Computed properties of CsRbK2BeAs2 (R3m)

CsRbK2BeAs2 was built from Cs2K2BeAs2 (R-3m; itself a constructed crystal) by replacing 50% of the Cs by Rb in an ordered pattern.

How was it computed?
The geometry is from HSE06 (our DFT code, 420 eV cutoff) under symmetry constraints. Values from r2SCAN (our DFT code), LDA+SOC (our DFT code) and the machine-learned potential PET-MAD-S 1.6 follow a separate relaxation.

Computing times, on virtual CPUs of a shared AMD EPYC server
Method | k-points | One run
HSE06 (our DFT code) | 5×5×5 | 56 s on 4 CPUs
r2SCAN (our DFT code) | 5×5×5 | 56 s on 1 CPU
LDA+SOC (our DFT code) | 5×5×5 | 68 s on 1 CPU
SCAN (VASP) | 5×5×5 | not given
TM (VASP) | 5×5×5 | not given
HISS (our DFT code) | 3×3×3 | 72 s on 1 CPU
PET-MAD-S 1.6 | n/a | under 1 s on 1 CPU
One run is the wall time to compute the 7-atom cell from scratch, at fixed geometry with those k-points, plus any analysis of its bands, orbitals and charges, which differs between methods. Semilocal runs correct the energies, forces and stresses of HISS (our DFT code) for a coarse k-mesh, and a single run's time leaves them out.

Where are the atoms?
The crystal is trigonal (R3m). Its primitive cell in fractional coordinates:
a, b, c = 5.804, 5.804, 9.784 Å; α, β, γ = 90°, 107.26°, 120°
Be 0.9994 0.9997 0.9991
K 0.7445 0.3722 0.1167
K 0.2539 0.627 0.8809
As 0.1494 0.0747 0.2241
As 0.8486 0.9243 0.7728
Rb 0.4195 0.2097 0.6292
Cs 0.5847 0.7924 0.3771

What is known of its stability?
At 0 K, HSE06 finds no imaginary vibration at the zone centre. Its HSE06 energy of mixing from Cs2K2BeAs2 and Rb2K2BeAs2 in the R-3m structure is +3 meV/atom.

What does the calculation predict?
Property | HSE06 | r2SCAN | LDA+SOC | PET-MAD-S 1.6
Band gap (eV) | 1.31 | 1.09 | 0.70 | n/a
Formation energy (eV/atom) | −0.460 | −0.549 | −0.420 | −0.542
Volume per atom (Å³) | 38.31 | 38.02 | 34.55 | 37.68
Bulk modulus (GPa) | n/a | n/a | n/a | 16
Harmonic-mean electron mass (m_e) | n/a | 0.291 | 0.255 | n/a
Harmonic-mean hole mass (m_e) | n/a | 1.61 | 1.30 | n/a
Shear modulus (GPa) | n/a | n/a | n/a | 6

In HSE06 the gap is indirect.